Relaxed structures from a DFT study of the reaction O-GaCl2* + H2O → O-GaCl(OH)* + HCl (co-reactant's ligand exchange; following O-H* + GaCl3 → O-GaCl2* + HCl; the grafted Ga is bonded to one O and one OH of the surface) on amorphous InGaZnO4 with 6.9 OH per nm²

They can include metastable forms, forms that only their symmetry keeps from distorting, and reference structures, such as a clean host or a free molecule. Many lattices were held, and may come from another functional. Learned potentials proposed many of the starting structures, and made any amorphous part.

A slab (2 Cl, 13 Ga, 13 H, 12 In, 55 O and 12 Zn atoms), relaxed in r2SCAN+rVV10 with the first 49 atoms held:
107
Lattice="10.829 0 0 0.3179 10.7511 0 0 0 27.5" pbc="T T F"
H 6.159 1.301 6.038
H 9.985 6.903 6
O 6.706 1.677 6.732
H 1.831 8.44 6.737
O 10.09 6.826 6.95
O 8.868 9.608 7.05
H 6.772 5.285 7.134
O 2.513 8.651 7.381
H 3.297 10.146 7.561
Zn 3.717 7.121 7.902
Zn 6.086 3.032 8.03
O 6.423 4.947 7.963
O 2.601 5.678 8.016
In 7.698 0.346 8.124
Zn 0.766 6.134 8.088
Ga 9.493 8.29 8.071
O 3.888 10.652 8.162
O 5.386 7.717 8.442
O 4.489 2.702 9.114
O 0.259 7.92 9.051
O 1.716 3.176 9.243
Zn 1.709 9.127 9.236
Ga 4.83 9.322 9.173
O 7.258 2.042 9.269
In 2.622 1.39 9.402
H 9.552 5.044 9.396
O 10.501 5.272 9.447
O 6.345 10.305 9.376
O 8.415 7.617 9.45
In 3.377 4.463 9.578
In 6.727 6.307 9.645
O 9.246 10.389 9.787
O 0.994 0.127 9.881
O 3.435 8.629 10.243
In 5.629 1.426 10.6
O 8.09 4.944 10.619
O 4.987 5.459 10.582
Ga 10.218 0.599 10.681
O 9.913 2.411 10.734
Zn 8.079 2.971 10.749
In 10.23 7.105 10.838
In 7.68 9.351 10.783
In 0.573 3.853 10.89
O 3.678 0.929 11.12
O 2.184 5.177 11.183
Zn 4.381 7.154 11.381
O 6.287 7.765 11.385
O 6.467 2.804 11.964
Zn 2.419 8.977 11.968
O 0.554 8.535 11.848
O 6.558 0.066 11.99
O 10.432 5.541 12.209
O 1.527 2.36 12.273
Zn 5.678 4.576 12.291
Ga 8.699 4.994 12.432
O 9.98 0.36 12.542
O 8.752 8.296 12.458
Ga 2.913 1.216 12.842
O 3.292 7.358 12.894
Ga 7.087 7.539 13.077
Ga 10.259 9.335 13.08
O 8.922 3.326 13.191
O 7.188 5.71 13.222
In 2.259 5.454 13.275
O 2.966 10.169 13.335
In 6.519 1.263 13.626
In 10.746 2.187 13.625
O 4.23 4.653 13.626
O 4.398 1.685 13.904
O 5.993 8.426 14.226
Zn 4.091 8.61 14.183
O 0.977 4.077 14.591
Ga 4.716 3.305 14.748
O 1.219 6.691 14.702
O 10.727 9.545 14.834
O 1.461 1.315 14.85
O 6.554 3 14.959
Ga 8.325 3.482 14.978
Zn 1.802 10.18 15.034
O 7.331 0.017 15.094
H 1.791 7.327 15.191
O 9.476 2.105 15.447
O 9.148 5.03 15.513
Zn 9.13 0.241 15.738
O 2.841 8.658 15.699
Ga 6.859 9.209 15.686
Ga 0.244 5.459 15.764
O 8.286 8.087 15.933
In 1.665 2.758 16.293
O 3.766 3.279 16.355
Zn 10.256 8.537 16.512
H 3.379 8.843 16.487
Ga 8.496 6.389 16.641
H 10.135 2.293 16.936
H 3.85 4.088 16.879
O 5.471 9.3 16.857
O 10.32 6.717 17.019
O 1.401 4.718 17.135
H 5.492 10.063 17.444
O 10.218 10.259 17.365
O 7.114 5.685 17.541
O 10.847 2.291 17.638
Cl 2.363 0.444 17.83
H 0.99 4.793 18.005
H 6.594 6.363 17.986
Ga 0.142 0.564 18.374
Cl 10.741 0.443 20.484

A slab (2 Cl, 13 Ga, 13 H, 12 In, 55 O and 12 Zn atoms), relaxed in r2SCAN+rVV10 with the first 49 atoms held:
107
Lattice="10.829 0 0 0.3179 10.7511 0 0 0 27.5" pbc="T T F"
H 6.159 1.301 6.038
H 9.985 6.903 6
O 6.706 1.677 6.732
H 1.831 8.44 6.737
O 10.09 6.826 6.95
O 8.868 9.608 7.05
H 6.772 5.285 7.134
O 2.513 8.651 7.381
H 3.297 10.146 7.561
Zn 3.717 7.121 7.902
Zn 6.086 3.032 8.03
O 6.423 4.947 7.963
O 2.601 5.678 8.016
In 7.698 0.346 8.124
Zn 0.766 6.134 8.088
Ga 9.493 8.29 8.071
O 3.888 10.652 8.162
O 5.386 7.717 8.442
O 4.489 2.702 9.114
O 0.259 7.92 9.051
O 1.716 3.176 9.243
Zn 1.709 9.127 9.236
Ga 4.83 9.322 9.173
O 7.258 2.042 9.269
In 2.622 1.39 9.402
H 9.552 5.044 9.396
O 10.501 5.272 9.447
O 6.345 10.305 9.376
O 8.415 7.617 9.45
In 3.377 4.463 9.578
In 6.727 6.307 9.645
O 9.246 10.389 9.787
O 0.994 0.127 9.881
O 3.435 8.629 10.243
In 5.629 1.426 10.6
O 8.09 4.944 10.619
O 4.987 5.459 10.582
Ga 10.218 0.599 10.681
O 9.913 2.411 10.734
Zn 8.079 2.971 10.749
In 10.23 7.105 10.838
In 7.68 9.351 10.783
In 0.573 3.853 10.89
O 3.678 0.929 11.12
O 2.184 5.177 11.183
Zn 4.381 7.154 11.381
O 6.287 7.765 11.385
O 6.467 2.804 11.964
Zn 2.419 8.977 11.968
O 0.557 8.514 11.885
O 6.575 0.074 11.981
O 1.542 2.353 12.202
O 10.411 5.535 12.213
Zn 5.675 4.578 12.294
O 9.972 0.339 12.532
Ga 8.683 4.977 12.451
O 8.754 8.3 12.464
Ga 2.923 1.219 12.872
O 3.302 7.345 12.905
Ga 7.091 7.543 13.082
Ga 10.25 9.325 13.108
O 8.899 3.291 13.203
O 7.173 5.715 13.218
In 2.299 5.448 13.291
O 3.036 10.138 13.308
In 10.744 2.162 13.507
In 6.56 1.292 13.602
O 4.266 4.638 13.664
O 4.446 1.69 13.901
O 6.013 8.475 14.217
Zn 4.113 8.609 14.173
O 0.98 4.112 14.521
O 1.582 1.289 14.645
Ga 4.766 3.289 14.787
O 1.371 6.625 14.869
O 10.774 9.563 14.851
O 7.447 0.057 15.034
O 6.618 2.974 15.019
Ga 8.418 3.419 15.035
Zn 1.833 10.16 14.971
H 1.888 7.301 15.353
O 9.742 2.157 15.458
O 9.133 5.048 15.459
Ga 6.927 9.274 15.634
Zn 9.196 0.353 15.787
Ga 0.203 5.432 15.776
O 8.303 8.084 15.827
O 2.947 8.76 15.764
In 1.55 2.699 16.112
O 3.676 3.233 16.32
Zn 10.23 8.554 16.507
H 3.545 8.997 16.493
Ga 8.474 6.404 16.584
H 3.823 3.953 16.947
O 5.588 9.459 16.86
O 10.294 6.728 16.993
O 0.937 4.356 17.218
O 10.062 10.241 17.407
O 7.072 5.733 17.479
H 5.792 10.111 17.537
O 1.42 1.142 17.602
H 6.575 6.421 17.932
H 0.328 4.196 17.955
H 2.188 1.043 18.179
Ga 10.673 0.537 18.552
Cl 9.58 2.399 18.897
Cl 1.024 10.303 20.252

A slab (2 Cl, 13 Ga, 13 H, 12 In, 55 O and 12 Zn atoms), relaxed in r2SCAN+rVV10 with the first 49 atoms held:
107
Lattice="10.829 0 0 0.3179 10.7511 0 0 0 27.5" pbc="T T F"
H 6.159 1.301 6.038
H 9.985 6.903 6
O 6.706 1.677 6.732
H 1.831 8.44 6.737
O 10.09 6.826 6.95
O 8.868 9.608 7.05
H 6.772 5.285 7.134
O 2.513 8.651 7.381
H 3.297 10.146 7.561
Zn 3.717 7.121 7.902
Zn 6.086 3.032 8.03
O 6.423 4.947 7.963
O 2.601 5.678 8.016
In 7.698 0.346 8.124
Zn 0.766 6.134 8.088
Ga 9.493 8.29 8.071
O 3.888 10.652 8.162
O 5.386 7.717 8.442
O 4.489 2.702 9.114
O 0.259 7.92 9.051
O 1.716 3.176 9.243
Zn 1.709 9.127 9.236
Ga 4.83 9.322 9.173
O 7.258 2.042 9.269
In 2.622 1.39 9.402
H 9.552 5.044 9.396
O 10.501 5.272 9.447
O 6.345 10.305 9.376
O 8.415 7.617 9.45
In 3.377 4.463 9.578
In 6.727 6.307 9.645
O 9.246 10.389 9.787
O 0.994 0.127 9.881
O 3.435 8.629 10.243
In 5.629 1.426 10.6
O 8.09 4.944 10.619
O 4.987 5.459 10.582
Ga 10.218 0.599 10.681
O 9.913 2.411 10.734
Zn 8.079 2.971 10.749
In 10.23 7.105 10.838
In 7.68 9.351 10.783
In 0.573 3.853 10.89
O 3.678 0.929 11.12
O 2.184 5.177 11.183
Zn 4.381 7.154 11.381
O 6.287 7.765 11.385
O 6.467 2.804 11.964
Zn 2.419 8.977 11.968
O 0.552 8.537 11.849
O 6.556 0.065 11.99
O 10.432 5.54 12.208
O 1.529 2.36 12.276
Zn 5.679 4.576 12.289
Ga 8.7 4.993 12.433
O 9.98 0.362 12.543
O 8.75 8.294 12.46
Ga 2.915 1.215 12.84
O 3.296 7.361 12.895
Ga 7.084 7.536 13.075
Ga 10.255 9.336 13.08
O 8.921 3.324 13.192
O 7.186 5.707 13.22
In 2.263 5.455 13.275
O 2.963 10.171 13.337
In 6.523 1.264 13.626
In 10.746 2.192 13.629
O 4.231 4.653 13.625
O 4.399 1.684 13.903
O 5.996 8.416 14.233
Zn 4.092 8.615 14.188
O 0.978 4.077 14.591
Ga 4.716 3.305 14.747
O 1.221 6.692 14.699
O 10.717 9.54 14.836
O 1.447 1.312 14.86
O 6.554 3 14.959
Ga 8.324 3.49 14.981
Zn 1.792 10.177 15.033
O 7.343 0.01 15.083
H 1.79 7.331 15.187
O 9.475 2.117 15.457
O 9.147 5.045 15.498
Zn 9.137 0.251 15.738
O 2.833 8.658 15.699
Ga 6.854 9.216 15.691
Ga 0.245 5.462 15.76
O 8.266 8.09 15.994
In 1.661 2.758 16.298
O 3.764 3.281 16.353
Zn 10.242 8.541 16.524
H 3.373 8.85 16.483
Ga 8.501 6.378 16.66
O 5.437 9.361 16.823
H 3.844 4.093 16.872
H 10.129 2.303 16.954
O 10.326 6.717 17.02
O 1.403 4.721 17.132
H 5.444 10.151 17.372
O 10.228 10.268 17.365
O 7.159 5.605 17.563
O 10.843 2.3 17.653
Cl 2.366 0.464 17.84
H 0.993 4.799 18.002
H 6.657 6.233 18.091
Ga 0.143 0.571 18.383
Cl 10.743 0.427 20.492

A slab (2 Cl, 13 Ga, 13 H, 12 In, 55 O and 12 Zn atoms), relaxed in r2SCAN+rVV10 with the first 49 atoms held:
107
Lattice="10.829 0 0 0.3179 10.7511 0 0 0 27.5" pbc="T T F"
H 6.159 1.301 6.038
H 9.985 6.903 6
O 6.706 1.677 6.732
H 1.832 8.44 6.737
O 10.09 6.826 6.95
O 8.868 9.608 7.05
H 6.772 5.285 7.134
O 2.513 8.651 7.381
H 3.297 10.146 7.561
Zn 3.717 7.121 7.902
Zn 6.086 3.032 8.03
O 6.423 4.947 7.963
O 2.601 5.678 8.016
In 7.698 0.346 8.124
Zn 0.766 6.134 8.088
Ga 9.493 8.29 8.071
O 3.888 10.652 8.162
O 5.386 7.717 8.442
O 4.489 2.702 9.114
O 0.259 7.92 9.051
O 1.716 3.176 9.243
Zn 1.709 9.127 9.236
Ga 4.83 9.322 9.173
O 7.258 2.042 9.269
In 2.622 1.39 9.402
H 9.552 5.044 9.396
O 10.501 5.272 9.447
O 8.415 7.617 9.45
O 6.345 10.305 9.376
In 3.377 4.463 9.578
In 6.727 6.307 9.645
O 9.246 10.39 9.787
O 0.994 0.127 9.881
O 3.435 8.628 10.243
In 5.629 1.426 10.6
O 8.09 4.944 10.619
O 4.987 5.459 10.582
Ga 10.218 0.599 10.681
O 9.913 2.411 10.734
Zn 8.079 2.971 10.749
In 10.23 7.105 10.838
In 7.68 9.351 10.783
In 0.573 3.853 10.89
O 3.678 0.929 11.12
O 2.184 5.177 11.183
Zn 4.381 7.154 11.381
O 6.286 7.765 11.385
O 6.467 2.804 11.964
Zn 2.419 8.978 11.968
O 0.557 8.514 11.885
O 6.573 0.073 11.982
O 1.543 2.353 12.202
O 10.411 5.535 12.212
Zn 5.676 4.578 12.292
O 9.972 0.34 12.532
Ga 8.684 4.976 12.451
O 8.754 8.299 12.464
Ga 2.924 1.218 12.872
O 3.304 7.346 12.906
Ga 7.091 7.541 13.08
Ga 10.25 9.325 13.108
O 8.899 3.29 13.203
O 7.174 5.714 13.218
In 2.302 5.45 13.29
O 3.037 10.137 13.309
In 10.744 2.162 13.508
In 6.565 1.292 13.601
O 4.268 4.639 13.662
O 4.448 1.69 13.9
O 6.017 8.471 14.22
Zn 4.116 8.61 14.174
O 0.982 4.113 14.519
O 1.582 1.288 14.645
Ga 4.769 3.29 14.784
O 1.371 6.626 14.866
O 10.772 9.561 14.852
O 7.453 0.056 15.033
O 6.62 2.974 15.018
Ga 8.42 3.42 15.036
Zn 1.832 10.158 14.971
H 1.887 7.302 15.351
O 9.745 2.16 15.461
O 9.132 5.053 15.454
Ga 6.926 9.277 15.636
Zn 9.2 0.355 15.789
Ga 0.203 5.434 15.772
O 2.947 8.758 15.763
O 8.299 8.089 15.85
In 1.556 2.702 16.108
O 3.682 3.236 16.319
Zn 10.231 8.556 16.512
H 3.544 8.999 16.491
Ga 8.477 6.403 16.591
O 5.578 9.481 16.849
H 3.825 3.959 16.942
O 10.297 6.728 16.992
O 0.942 4.359 17.213
O 10.081 10.247 17.407
O 7.084 5.711 17.484
H 5.775 10.15 17.512
O 1.442 1.145 17.598
H 0.336 4.2 17.953
H 6.599 6.384 17.973
H 2.211 1.052 18.174
Ga 10.7 0.536 18.552
Cl 9.609 2.397 18.908
Cl 1.055 10.295 20.246

A slab (2 Cl, 13 Ga, 13 H, 12 In, 55 O and 12 Zn atoms), relaxed in r2SCAN+rVV10 with the first 49 atoms held:
107
Lattice="10.829 0 0 0.3179 10.7511 0 0 0 30" pbc="T T F"
H 6.159 1.301 6.038
H 9.985 6.903 6
O 6.706 1.677 6.732
H 1.831 8.44 6.737
O 10.09 6.826 6.95
O 8.868 9.608 7.05
H 6.772 5.285 7.134
O 2.513 8.651 7.381
H 3.297 10.146 7.561
Zn 3.717 7.121 7.902
Zn 6.086 3.032 8.03
O 6.423 4.947 7.963
O 2.601 5.678 8.016
In 7.698 0.346 8.124
Zn 0.766 6.134 8.088
Ga 9.493 8.29 8.071
O 3.888 10.652 8.162
O 5.386 7.717 8.442
O 4.489 2.702 9.114
O 0.259 7.92 9.051
O 1.716 3.176 9.243
Zn 1.709 9.127 9.236
Ga 4.83 9.322 9.173
O 7.258 2.042 9.269
In 2.622 1.39 9.402
H 9.552 5.044 9.396
O 10.501 5.272 9.447
O 6.345 10.305 9.376
O 8.415 7.617 9.45
In 3.377 4.463 9.578
In 6.727 6.307 9.645
O 9.246 10.389 9.787
O 0.994 0.127 9.881
O 3.435 8.629 10.243
In 5.629 1.426 10.6
O 8.09 4.944 10.619
O 4.987 5.459 10.582
Ga 10.218 0.599 10.681
O 9.913 2.411 10.734
Zn 8.079 2.971 10.749
In 10.23 7.105 10.838
In 7.68 9.351 10.783
In 0.573 3.853 10.89
O 3.678 0.929 11.12
O 2.184 5.177 11.183
Zn 4.381 7.154 11.381
O 6.287 7.765 11.385
O 6.467 2.804 11.964
Zn 2.419 8.977 11.968
O 0.554 8.535 11.847
O 6.559 0.066 11.99
O 10.432 5.54 12.208
O 1.53 2.361 12.273
Zn 5.677 4.576 12.29
Ga 8.699 4.993 12.433
O 9.981 0.36 12.543
O 8.754 8.297 12.458
Ga 2.915 1.216 12.845
O 3.292 7.356 12.893
Ga 7.088 7.538 13.074
Ga 10.261 9.335 13.081
O 8.922 3.325 13.193
O 7.188 5.709 13.223
In 2.262 5.451 13.276
O 2.969 10.168 13.335
In 6.52 1.264 13.625
In 10.748 2.189 13.624
O 4.233 4.653 13.63
O 4.4 1.686 13.907
O 5.995 8.425 14.224
Zn 4.092 8.607 14.181
O 0.978 4.077 14.59
O 1.22 6.691 14.7
O 1.465 1.315 14.847
Ga 4.721 3.306 14.753
O 10.733 9.546 14.834
O 6.558 3 14.961
Ga 8.329 3.482 14.981
Zn 1.808 10.181 15.036
O 7.333 0.018 15.094
H 1.792 7.326 15.188
O 9.481 2.106 15.448
O 9.149 5.031 15.517
Zn 9.134 0.241 15.734
O 2.845 8.657 15.699
Ga 6.862 9.208 15.683
Ga 0.244 5.459 15.763
O 8.29 8.088 15.931
In 1.67 2.759 16.29
O 3.77 3.283 16.359
Zn 10.261 8.536 16.51
H 3.387 8.843 16.484
Ga 8.497 6.391 16.643
H 10.141 2.294 16.937
H 3.852 4.092 16.881
O 5.472 9.299 16.853
O 10.323 6.718 17.018
O 1.406 4.72 17.131
H 5.495 10.061 17.441
O 10.224 10.26 17.362
O 7.111 5.692 17.541
O 10.855 2.29 17.637
Cl 2.371 0.445 17.825
H 0.997 4.794 18.002
H 6.587 6.373 17.975
Ga 0.149 0.562 18.371
Cl 10.751 0.437 20.481

A slab (2 Cl, 13 Ga, 15 H, 12 In, 56 O and 12 Zn atoms), relaxed in r2SCAN+rVV10 with the first 49 atoms held:
110
Lattice="10.829 0 0 0.3179 10.7511 0 0 0 30" pbc="T T F"
H 6.159 1.301 6.038
H 9.985 6.903 6
O 6.706 1.677 6.732
H 1.831 8.44 6.737
O 10.09 6.826 6.95
O 8.868 9.608 7.05
H 6.772 5.285 7.134
O 2.513 8.651 7.381
H 3.297 10.146 7.561
Zn 3.717 7.121 7.902
Zn 6.086 3.032 8.03
O 6.423 4.947 7.963
O 2.601 5.678 8.016
In 7.698 0.346 8.124
Zn 0.766 6.134 8.088
Ga 9.493 8.29 8.071
O 3.888 10.652 8.162
O 5.386 7.717 8.442
O 4.489 2.702 9.114
O 0.259 7.92 9.051
O 1.716 3.176 9.243
Zn 1.709 9.127 9.236
Ga 4.83 9.322 9.173
O 7.258 2.042 9.269
In 2.622 1.39 9.402
H 9.552 5.044 9.396
O 10.501 5.272 9.447
O 6.345 10.305 9.376
O 8.415 7.617 9.45
In 3.377 4.463 9.578
In 6.727 6.307 9.645
O 9.246 10.389 9.787
O 0.994 0.127 9.881
O 3.435 8.629 10.243
In 5.629 1.426 10.6
O 8.09 4.944 10.619
O 4.987 5.459 10.582
Ga 10.218 0.599 10.681
O 9.913 2.411 10.734
Zn 8.079 2.971 10.749
In 10.23 7.105 10.838
In 7.68 9.351 10.783
In 0.573 3.853 10.89
O 3.678 0.929 11.12
O 2.184 5.177 11.183
Zn 4.381 7.154 11.381
O 6.287 7.765 11.385
O 6.467 2.804 11.964
Zn 2.419 8.977 11.968
O 0.549 8.555 11.813
O 6.56 0.067 12.001
O 10.442 5.547 12.207
O 1.498 2.351 12.306
Zn 5.682 4.58 12.285
Ga 8.711 5.001 12.422
O 9.965 0.348 12.541
O 8.751 8.298 12.468
Ga 2.906 1.222 12.842
O 3.289 7.36 12.881
Ga 7.089 7.538 13.075
Ga 10.279 9.324 13.099
O 8.934 3.33 13.177
O 7.193 5.705 13.221
In 2.26 5.461 13.266
O 2.968 10.179 13.33
In 6.505 1.266 13.634
O 4.238 4.673 13.633
In 10.708 2.103 13.658
O 4.39 1.71 13.905
O 5.978 8.406 14.227
Zn 4.078 8.612 14.166
O 0.958 4.113 14.581
Ga 4.732 3.324 14.745
O 1.255 6.712 14.675
O 10.837 9.429 14.803
O 1.484 1.314 14.892
Ga 8.333 3.559 14.942
O 6.567 3.023 14.974
Zn 1.796 10.168 15.042
O 7.148 0.048 15.206
H 1.797 7.378 15.155
O 9.412 2.144 15.466
O 9.161 5.106 15.47
Ga 0.251 5.542 15.748
O 2.878 8.667 15.7
Ga 6.756 9.179 15.731
O 8.182 8.077 16.032
In 1.689 2.864 16.21
Zn 8.577 0.618 16.317
O 3.792 3.302 16.373
Zn 10.148 8.65 16.425
H 3.438 8.833 16.478
Ga 8.527 6.391 16.692
H 10.222 2.339 16.817
H 3.831 4.142 16.853
O 5.387 9.244 16.93
O 10.332 6.808 16.992
O 1.44 4.809 17.105
O 10.043 10.312 17.415
O 0.102 2.314 17.534
H 5.398 10.039 17.474
O 7.325 5.441 17.649
H 7.456 2.625 17.936
O 7.69 1.687 17.988
H 1.048 4.886 17.983
Cl 2.172 0.113 18.178
H 6.774 5.988 18.217
Ga 0.039 0.613 18.353
H 8.181 1.57 18.822
Cl 10.029 0.966 20.323

A slab (2 Cl, 13 Ga, 15 H, 12 In, 56 O and 12 Zn atoms), relaxed in r2SCAN+rVV10 with the first 49 atoms held:
110
Lattice="10.829 0 0 0.3179 10.7511 0 0 0 30" pbc="T T F"
H 6.159 1.301 6.038
H 9.985 6.903 6
O 6.706 1.677 6.732
H 1.831 8.44 6.737
O 10.09 6.826 6.95
O 8.868 9.608 7.05
H 6.772 5.285 7.134
O 2.513 8.651 7.381
H 3.297 10.146 7.561
Zn 3.717 7.121 7.902
Zn 6.086 3.032 8.03
O 6.423 4.947 7.963
O 2.601 5.678 8.016
In 7.698 0.346 8.124
Zn 0.766 6.134 8.088
Ga 9.493 8.29 8.071
O 3.888 10.652 8.162
O 5.386 7.717 8.442
O 4.489 2.702 9.114
O 0.259 7.92 9.051
O 1.716 3.176 9.243
Zn 1.709 9.127 9.236
Ga 4.83 9.322 9.173
O 7.258 2.042 9.269
In 2.622 1.39 9.402
H 9.552 5.044 9.396
O 10.501 5.272 9.447
O 6.345 10.305 9.376
O 8.415 7.617 9.45
In 3.377 4.463 9.578
In 6.727 6.307 9.645
O 9.246 10.389 9.787
O 0.994 0.127 9.881
O 3.435 8.629 10.243
In 5.629 1.426 10.6
O 8.09 4.944 10.619
O 4.987 5.459 10.582
Ga 10.218 0.599 10.681
O 9.913 2.411 10.734
Zn 8.079 2.971 10.749
In 10.23 7.105 10.838
In 7.68 9.351 10.783
In 0.573 3.853 10.89
O 3.678 0.929 11.12
O 2.184 5.177 11.183
Zn 4.381 7.154 11.381
O 6.287 7.765 11.385
O 6.467 2.804 11.964
Zn 2.419 8.977 11.968
O 0.552 8.534 11.852
O 6.552 0.065 11.99
O 10.43 5.535 12.206
O 1.526 2.357 12.279
Zn 5.681 4.578 12.285
Ga 8.699 4.987 12.438
O 9.982 0.356 12.545
O 8.75 8.294 12.459
Ga 2.917 1.22 12.838
O 3.301 7.369 12.899
Ga 7.084 7.537 13.073
Ga 10.255 9.33 13.089
O 8.916 3.312 13.191
O 7.184 5.708 13.217
In 2.265 5.465 13.27
O 2.963 10.176 13.337
In 6.511 1.269 13.622
In 10.742 2.189 13.631
O 4.233 4.664 13.617
O 4.389 1.698 13.912
O 5.997 8.421 14.23
Zn 4.092 8.614 14.208
O 0.976 4.082 14.579
Ga 4.722 3.323 14.747
O 1.201 6.702 14.67
O 10.711 9.535 14.847
O 1.428 1.316 14.88
O 6.553 3.003 14.957
Ga 8.324 3.48 14.982
Zn 1.779 10.179 15.007
O 7.33 0.031 15.089
H 1.762 7.343 15.165
O 9.485 2.124 15.479
O 9.132 5.052 15.46
Zn 9.134 0.247 15.72
Ga 0.226 5.471 15.73
O 2.803 8.657 15.69
Ga 6.858 9.224 15.685
O 8.286 8.124 15.977
In 1.674 2.792 16.284
O 3.767 3.349 16.348
H 3.292 8.808 16.514
Ga 8.48 6.398 16.609
Zn 10.283 8.541 16.592
H 3.815 4.193 16.819
O 5.445 9.322 16.827
H 10.151 2.302 17.002
O 10.298 6.699 16.995
O 1.399 4.752 17.106
H 5.427 10.109 17.38
O 10.225 10.294 17.36
O 7.094 5.665 17.484
O 10.879 2.295 17.686
Cl 2.498 0.591 17.798
H 6.558 6.334 17.924
H 1.006 4.882 17.978
Ga 0.258 0.534 18.283
Cl 1.37 8.198 19.249
H 0.98 9.389 19.814
O 0.212 0.082 20.056
H 0.897 0.52 20.575

A slab (2 Cl, 13 Ga, 15 H, 12 In, 56 O and 12 Zn atoms), relaxed in r2SCAN+rVV10 with the first 49 atoms held:
110
Lattice="10.829 0 0 0.3179 10.7511 0 0 0 30" pbc="T T F"
H 6.159 1.301 6.038
H 9.985 6.903 6
O 6.706 1.677 6.732
H 1.831 8.44 6.737
O 10.09 6.826 6.95
O 8.868 9.608 7.05
H 6.772 5.285 7.134
O 2.513 8.651 7.381
H 3.297 10.146 7.561
Zn 3.717 7.121 7.902
Zn 6.086 3.032 8.03
O 6.423 4.947 7.963
O 2.601 5.678 8.016
In 7.698 0.346 8.124
Zn 0.766 6.134 8.088
Ga 9.493 8.29 8.071
O 3.888 10.652 8.162
O 5.386 7.717 8.442
O 4.489 2.702 9.114
O 0.259 7.92 9.051
O 1.716 3.176 9.243
Zn 1.709 9.127 9.236
Ga 4.83 9.322 9.173
O 7.258 2.042 9.269
In 2.622 1.39 9.402
H 9.552 5.044 9.396
O 10.501 5.272 9.447
O 6.345 10.305 9.376
O 8.415 7.617 9.45
In 3.377 4.463 9.578
In 6.727 6.307 9.645
O 9.246 10.389 9.787
O 0.994 0.127 9.881
O 3.435 8.629 10.243
In 5.629 1.426 10.6
O 8.09 4.944 10.619
O 4.987 5.459 10.582
Ga 10.218 0.599 10.681
O 9.913 2.411 10.734
Zn 8.079 2.971 10.749
In 10.23 7.105 10.838
In 7.68 9.351 10.783
In 0.573 3.853 10.89
O 3.678 0.929 11.12
O 2.184 5.177 11.183
Zn 4.381 7.154 11.381
O 6.287 7.765 11.385
O 6.467 2.804 11.964
Zn 2.419 8.977 11.968
O 0.561 8.521 11.854
O 6.569 0.071 11.993
O 10.418 5.523 12.205
O 1.532 2.359 12.263
Zn 5.696 4.584 12.294
O 9.991 0.35 12.54
Ga 8.694 4.948 12.478
O 8.756 8.301 12.462
Ga 2.922 1.223 12.849
O 3.305 7.365 12.897
Ga 7.092 7.537 13.066
Ga 10.268 9.328 13.08
O 7.182 5.716 13.221
O 8.9 3.308 13.29
In 2.279 5.459 13.264
O 2.98 10.168 13.327
In 6.568 1.306 13.608
In 10.745 2.194 13.6
O 4.236 4.658 13.62
O 4.414 1.679 13.901
O 6.01 8.407 14.245
Zn 4.107 8.622 14.173
O 1.014 4.089 14.585
Ga 4.729 3.302 14.73
O 1.244 6.718 14.681
O 1.504 1.328 14.831
O 10.752 9.534 14.834
O 6.559 3.035 14.906
Zn 1.819 10.194 15.013
O 7.339 0.037 15.09
Ga 8.347 3.442 15.183
H 1.821 7.345 15.172
O 9.559 2.033 15.413
O 9.198 5.093 15.437
Zn 9.139 0.19 15.723
Ga 0.287 5.477 15.736
O 2.87 8.69 15.709
Ga 6.864 9.236 15.68
O 8.316 8.149 15.978
In 1.71 2.779 16.267
O 3.799 3.326 16.356
Zn 10.34 8.557 16.544
H 3.425 8.888 16.481
Ga 8.573 6.441 16.577
H 10.211 2.205 16.716
H 3.799 4.19 16.791
O 5.491 9.329 16.873
O 10.381 6.734 17.021
O 1.46 4.749 17.112
O 7.984 3.27 17.286
H 5.509 10.119 17.422
O 10.273 10.279 17.374
O 10.803 2.341 17.55
H 7.559 4.106 17.616
O 7.245 5.726 17.595
H 8.818 3.171 17.774
Cl 2.383 0.545 17.875
H 1.071 4.859 17.988
H 6.723 6.367 18.086
Ga 0.152 0.647 18.355
Cl 10.68 0.649 20.465
